Relaxed surfaces of GeIn3O6 (Ia-3)

Miller indices refer to the conventional cell with roughly a = 10.1 Å. A slab's termination, or an adsorbate's site, needn't be the most stable one. Unless it was free, the lattice is the bulk crystal's, which may come from another functional.

A (110) slab (8 Ge, 24 In and 48 O atoms), relaxed in r2SCAN with the first 34 atoms held:
80
Lattice="8.6706 0 0 -2.8902 8.1747 0 0 0 27.3289" pbc="T T F"
In 7.426 1.306 10.993
O 0.967 1.368 10.96
O 6.748 3.411 11.026
In 1.646 5.393 10.993
In -1.646 7.295 11.239
O 3.858 4.907 11.276
O 4.813 7.355 11.276
O 3.395 2.226 12.446
O 0.968 3.943 12.447
In 4.135 0.142 12.517
Ge 1.445 2.044 12.763
O 6.286 5.766 12.763
Ge 4.335 6.131 12.763
O 2.385 6.496 12.762
In -1.244 3.945 13.009
O 1.923 0.144 13.079
O -0.505 1.861 13.079
O 3.857 4.907 14.249
O 4.813 7.355 14.25
In 1.646 4.967 14.287
O 4.813 0.676 14.499
In 4.135 2.782 14.533
In -1.646 6.869 14.533
O 1.923 2.719 14.566
In 7.025 1.164 14.778
O 6.231 3.229 14.816
O -0.451 4.945 14.815
O 1.923 6.275 15.986
O -0.505 7.992 15.986
In 4.135 6.273 16.057
Ge 4.335 0 16.303
O -0.451 2.37 16.303
Ge -1.445 4.087 16.303
O 6.231 5.804 16.302
In 4.407 2.857 6.955
In 7.351 0.633 7.542
O 0.777 0.7 7.483
O -1.012 4.753 7.529
O 4.879 6.746 7.593
O 2.351 3.647 7.708
In -1.671 6.811 7.66
In 1.116 5.244 7.842
O 5.369 0.778 7.937
O 0.387 7.205 7.907
In 1.343 2.194 8.886
O 5.311 3.87 8.904
O 7.715 2.222 8.957
Ge 7.21 4.061 9.235
Ge 1.41 8.137 9.16
O 2.441 6.46 9.296
O 3.328 1.535 9.352
In 4.514 5.874 9.443
O 0.42 4.27 9.675
O -1.955 5.931 9.678
In 4.508 2.85 10.634
O 0.452 7.267 10.791
O 5.366 0.869 10.874
In 1.59 1.86 16.545
O 3.85 1.871 16.548
O 6.297 0.16 16.599
O 6.193 3.354 17.593
O -0.374 4.936 17.661
O 3.855 5.221 17.804
In -1.171 7.007 17.901
O 0.976 7.52 18.039
In 1.65 5.348 18.108
O 0.776 0.748 18.228
O 2.025 3.14 18.257
In 7.162 1.178 18.352
In 4.193 2.98 18.43
O 5.335 1.542 19.32
O 6.31 6.146 19.369
In 6.876 4.171 19.479
Ge 4.318 5.891 19.526
O 4.13 7.644 19.627
Ge 1.245 1.99 19.711
O -0.494 2.607 19.671
O 2.498 5.709 19.967
O 4.82 4.246 20.107
In 1.911 7.9 20.362

A (111) slab (16 Ge, 48 In and 96 O atoms), relaxed in r2SCAN with the first 68 atoms held:
160
Lattice="14.159 0 0 7.0795 12.262 0 0 0 24.9996" pbc="T T F"
O 12.356 3.411 10.577
O 13.842 5.987 10.576
O 16.212 8.994 10.576
O 19.186 8.995 10.577
O 12.423 9.543 10.576
O 10.935 12.118 10.577
In 8.604 1.164 10.854
In 3.785 4.229 10.854
In 8.849 6.869 10.854
In 15.929 6.869 10.854
In 12.143 7.295 10.854
In 14.405 10.36 10.854
Ge 7.079 4.087 11.055
Ge 14.159 4.087 11.055
Ge 10.619 10.218 11.055
Ge 17.699 10.218 11.055
In 2.016 0.88 11.255
In 5.31 1.306 11.255
In 12.389 1.306 11.255
In 10.374 3.945 11.255
In 5.555 7.011 11.255
In 6.834 10.077 11.255
O 14.476 2.188 11.533
O 15.962 4.763 11.532
O 10.303 8.319 11.532
O 8.816 10.894 11.533
O 16.212 11.442 11.532
O 19.185 11.442 11.533
O 10.303 1.861 11.995
O 3.54 2.409 11.995
O 7.079 2.37 12.049
O 5.593 4.946 12.049
O 8.567 4.945 12.049
O 7.396 7.992 11.995
O 13.843 4.27 13.005
O 12.672 7.317 12.95
O 15.646 7.316 12.95
O 14.159 9.892 12.95
O 17.698 9.853 13.005
O 10.936 10.401 13.005
O 2.053 0.82 13.467
O 5.027 0.82 13.467
O 12.423 1.368 13.467
O 10.935 3.943 13.467
O 5.276 7.499 13.467
O 6.763 10.074 13.467
In 14.405 2.186 13.744
In 15.683 5.251 13.744
In 10.865 8.317 13.744
In 8.849 10.956 13.744
In 15.929 10.956 13.744
In 19.223 11.382 13.744
Ge 3.54 2.044 13.945
Ge 10.619 2.044 13.945
Ge 7.079 8.175 13.945
Ge 14.159 8.175 13.945
In 6.834 1.902 14.146
In 9.095 4.967 14.146
In 5.31 5.393 14.146
In 12.389 5.393 14.146
In 17.453 8.033 14.146
In 12.635 11.098 14.146
O 10.303 0.144 14.422
O 8.816 2.719 14.423
O 2.053 3.267 14.422
O 5.026 3.268 14.423
O 7.396 6.275 14.423
O 8.883 8.851 14.422
Ge 6.944 0.142 7.346
O 14.224 1.707 7.254
Ge 10.564 5.943 7.346
Ge 3.73 6.177 7.346
O 8.525 11.352 7.254
O 19.728 11.465 7.254
O 3.595 1.749 7.451
O 6.8 2.051 7.507
O 10.846 2.239 7.451
O 8.983 4.864 7.507
O 5.456 5.347 7.507
O 6.797 8.274 7.451
O 12.104 4.896 7.684
O 18.026 8.034 7.684
O 12.348 11.594 7.684
In 8.851 2.785 7.989
In 5.066 3.204 7.989
In 7.321 6.273 7.989
Ge 0 0 8.068
In 10.965 0.222 8.135
In 1.789 2.656 8.135
In 8.485 9.385 8.135
In 12.661 2.903 8.264
In 19.474 9.514 8.264
In 10.342 12.108 8.264
In 13.776 5.99 8.433
In 16.243 8.935 8.433
In 12.458 9.599 8.433
O 15.589 6.935 8.625
O 12.371 7.556 8.625
O 14.517 10.033 8.625
O 9.053 0.8 8.807
O 3.245 4.022 8.807
O 8.94 7.441 8.807
O 14.457 3.9 9.125
O 10.308 10.053 9.125
O 17.712 10.57 9.125
O 1.489 0.795 9.236
O 12.726 0.893 9.236
O 7.023 10.575 9.236
O 5.657 3.214 10.07
O 8.547 3.292 10.07
O 7.035 5.756 10.07
O 6.791 0.098 10.52
O 10.678 5.832 10.52
O 3.769 6.332 10.52
O 17.469 5.93 14.48
O 10.56 6.43 14.48
O 14.448 12.164 14.48
O 14.204 6.506 14.929
O 12.692 8.97 14.929
O 15.582 9.048 14.929
O 14.216 1.687 15.764
O 8.512 11.369 15.764
O 19.749 11.468 15.764
O 3.527 1.692 15.875
O 10.93 2.209 15.875
O 6.781 8.362 15.875
O 12.299 4.821 16.193
O 17.993 8.24 16.193
O 12.185 11.462 16.193
O 6.721 2.229 16.375
O 8.868 4.706 16.375
O 5.65 5.327 16.375
In 8.78 2.663 16.567
In 4.996 3.327 16.567
In 7.463 6.272 16.567
In 10.896 0.154 16.736
In 1.765 2.748 16.736
In 8.577 9.359 16.736
Ge 0 0 16.931
In 12.754 2.877 16.865
In 19.449 9.607 16.865
In 10.274 12.04 16.865
In 13.917 5.989 17.011
In 16.172 9.058 17.011
In 12.387 9.477 17.011
O 8.891 0.668 17.315
O 3.213 4.228 17.315
O 9.135 7.366 17.315
O 14.442 3.988 17.549
O 15.783 6.915 17.492
O 12.256 7.398 17.492
O 10.392 10.023 17.549
O 14.438 10.211 17.492
O 17.643 10.513 17.549
O 1.511 0.797 17.745
O 12.714 0.91 17.745
Ge 17.508 6.085 17.653
Ge 10.675 6.319 17.653
O 7.014 10.555 17.745
Ge 14.294 12.12 17.653

A (100) slab (12 Ge, 36 In and 72 O atoms), relaxed in r2SCAN with the first 48 atoms held:
120
Lattice="10.0119 0 0 0 10.0119 0 0 0 29.3579" pbc="T T F"
In 0 2.503 11.828
In 5.006 7.509 11.828
In 7.509 0.347 12.176
In 2.503 4.658 12.176
In 7.509 5.353 12.176
In 2.503 9.664 12.176
In 5.006 2.503 12.523
In 0 7.509 12.523
O 3.331 1.228 13.404
O 8.784 1.675 13.404
O 1.228 3.331 13.404
O 6.681 3.778 13.404
O 1.675 6.234 13.404
O 6.234 6.681 13.404
O 3.778 8.337 13.404
O 8.337 8.784 13.404
O 6.234 1.228 13.851
O 3.778 3.778 13.851
O 8.784 6.234 13.851
O 1.228 8.784 13.851
In 4.658 0 14.679
In 9.664 0 14.679
Ge 2.503 2.503 14.679
Ge 7.509 2.503 14.679
In 0.347 5.006 14.679
In 5.353 5.006 14.679
Ge 2.503 7.509 14.679
Ge 7.509 7.509 14.679
O 1.228 1.228 15.507
O 8.784 3.778 15.507
O 3.778 6.234 15.507
O 6.234 8.784 15.507
O 8.337 1.228 15.954
O 3.778 1.675 15.954
O 6.234 3.331 15.954
O 1.675 3.778 15.954
O 6.681 6.234 15.954
O 1.228 6.681 15.954
O 8.784 8.337 15.954
O 3.331 8.784 15.954
In 0 2.503 16.834
In 5.006 7.509 16.834
In 2.503 0.347 17.182
In 7.509 4.658 17.182
In 2.503 5.353 17.182
In 7.509 9.664 17.182
In 5.006 2.503 17.529
In 0 7.509 17.529
In 2.65 0.354 7.287
In 2.356 5.36 7.287
In 4.81 2.378 7.423
In 0.196 7.384 7.423
O 3.183 3.688 8.437
O 1.823 8.694 8.437
O 6.54 1.134 8.455
O 1.337 1.57 8.508
O 8.478 6.14 8.455
O 3.669 6.576 8.508
O 5.988 3.734 8.657
O 9.03 8.74 8.657
O 3.862 1.244 9.122
O 1.144 6.249 9.122
Ge 7.065 2.535 9.418
O 8.712 3.029 9.418
Ge 7.952 7.541 9.418
O 6.306 8.035 9.418
In 4.563 4.984 9.621
In 0.443 9.989 9.621
Ge 2.494 2.424 9.722
In 9.658 4.866 9.708
Ge 2.512 7.43 9.722
In 5.359 9.872 9.708
O 1.329 3.684 10.46
O 3.676 8.69 10.46
O 9.17 0.68 11.041
O 3.793 3.32 11.017
O 5.848 5.686 11.041
O 1.213 8.326 11.017
O 1.783 1.238 11.055
O 6.522 2.053 11.055
O 3.223 6.244 11.055
O 8.496 7.059 11.055
O 9.315 4.51 11.775
O 5.703 9.516 11.775
O 5.703 0.496 17.582
O 9.315 5.502 17.582
O 1.213 1.685 18.341
O 8.496 2.953 18.302
O 3.223 3.768 18.303
O 5.848 4.326 18.316
O 3.793 6.691 18.341
O 6.522 7.959 18.302
O 1.783 8.774 18.303
O 9.17 9.332 18.316
O 3.676 1.322 18.898
O 1.329 6.328 18.898
Ge 2.512 2.582 19.636
Ge 2.494 7.588 19.636
In 0.443 0.022 19.737
In 5.359 0.14 19.65
In 4.563 5.028 19.737
In 9.658 5.146 19.65
O 6.306 1.977 19.94
Ge 7.952 2.471 19.94
O 8.712 6.983 19.94
Ge 7.065 7.477 19.94
O 1.144 3.762 20.236
O 3.862 8.768 20.236
O 9.03 1.272 20.701
O 5.988 6.278 20.701
O 3.669 3.436 20.85
O 1.337 8.442 20.85
O 1.823 1.318 20.921
O 8.478 3.872 20.902
O 3.183 6.324 20.921
O 6.54 8.878 20.902
In 0.196 2.627 21.935
In 4.81 7.633 21.935
In 2.356 4.652 22.071
In 2.65 9.658 22.071

A (211) slab (12 Ge, 36 In and 72 O atoms), relaxed in r2SCAN with the first 47 atoms held:
120
Lattice="8.6706 0 0 0 14.159 0 0 0 26.4602" pbc="T T F"
In 1.646 6.834 11.115
O 3.858 7.396 11.113
O 8.165 10.935 11.074
Ge 1.445 3.54 11.257
Ge 1.445 10.619 11.257
In 1.244 0.246 11.399
O 3.395 10.303 11.44
O 7.703 13.843 11.401
O 1.923 12.423 11.933
O 2.44 2.053 12.116
O 2.44 5.027 12.115
In 4.536 5.555 12.137
O 6.747 5.593 12.077
O 6.748 8.567 12.077
In 4.135 12.143 12.421
In 4.536 1.77 12.563
O 6.747 1.803 12.625
In 4.536 8.849 12.563
O 0.505 7.079 12.936
O 0.451 3.54 12.974
O 5.275 13.842 13.119
O 0.967 10.303 13.157
In 7.426 10.374 13.159
Ge 7.225 0 13.301
Ge 7.225 7.079 13.301
In 7.025 3.785 13.443
O 4.813 3.856 13.445
O 0.505 0.317 13.483
O 5.33 10.619 13.628
O 5.275 7.08 13.666
In 1.244 5.31 14.039
In 1.244 12.389 14.039
O 7.704 12.356 13.977
In 1.646 2.016 14.181
O 7.703 5.592 14.525
In 1.244 8.604 14.465
O 7.704 8.566 14.525
O 3.341 9.132 14.487
O 3.341 12.106 14.486
O 3.858 1.736 14.669
O 6.748 0.316 15.201
O 2.385 3.856 15.162
In 4.536 13.913 15.203
Ge 4.335 3.54 15.345
Ge 4.335 10.619 15.345
O 1.923 6.763 15.489
In 4.135 7.325 15.487
In 6.273 6.929 6.604
Ge 7.456 3.659 7.202
Ge 7.493 10.693 7.304
O 0.636 3.297 7.427
O 4.513 6.222 7.778
O 7.834 5.411 7.89
O 3.836 1.573 8.038
O 8.435 9.208 8.095
O 3.845 12.764 8.097
O 8.353 12.127 8.198
In 1.597 1.631 8.332
In 1.657 12.943 8.325
In 1.255 5.019 8.444
In 1.729 8.934 8.593
O 3.829 8.906 8.686
O 6.307 10.567 8.863
Ge 4.359 0.119 9.036
O 6.161 0.054 8.968
O 6.721 3.259 8.987
O 2.092 6.823 9.016
In 4.491 3.263 9.143
Ge 4.404 7.22 9.208
In 4.199 10.948 9.308
O 1.968 11.032 9.421
O 6.234 7.407 9.486
O 2.401 3.515 9.6
In 6.98 5.369 9.894
In 7.065 12.433 9.88
O 2.777 0.004 9.977
In 7.44 9.079 10.031
O 4.894 5.012 10.161
In 7.014 1.536 10.337
O 0.425 2.04 10.445
O 4.901 1.708 10.534
O 0.402 4.977 10.479
O 5.103 12.307 10.628
O 1.004 8.855 10.665
O 6.2 3.195 15.507
O 4.772 5.348 15.94
O 0.941 12.684 16.041
O 1.012 1.461 16.088
O 5.309 9.176 16.117
O 5.309 12.078 16.151
In 7.385 12.698 16.336
In 6.984 5.002 16.577
In 7.414 8.822 16.699
O 0.995 8.875 16.653
In 7.331 1.658 16.841
O 3.24 10.618 16.835
O 3.248 14.011 16.869
O 8.219 6.691 17.025
O 7.827 10.833 17.099
O 3.885 3.249 17.182
In 1.576 3.261 17.268
O 8.196 3.483 17.349
Ge 1.417 7.066 17.437
In 1.199 10.935 17.38
Ge 1.382 14.111 17.387
O 3.421 7.49 17.604
O 5.718 0.634 17.727
O 8.277 14.11 17.718
O 2.001 5.282 17.861
In 4.077 5.385 18.056
In 3.962 12.323 18.055
In 3.989 1.428 18.237
In 4.553 9.217 18.252
O 1.946 1.448 18.508
O 6.083 5.387 18.529
O 6.436 8.386 18.522
O 1.854 12.627 18.49
O 0.891 7.507 19.1
In 7.591 6.802 19.161
O 4.593 10.919 19.324
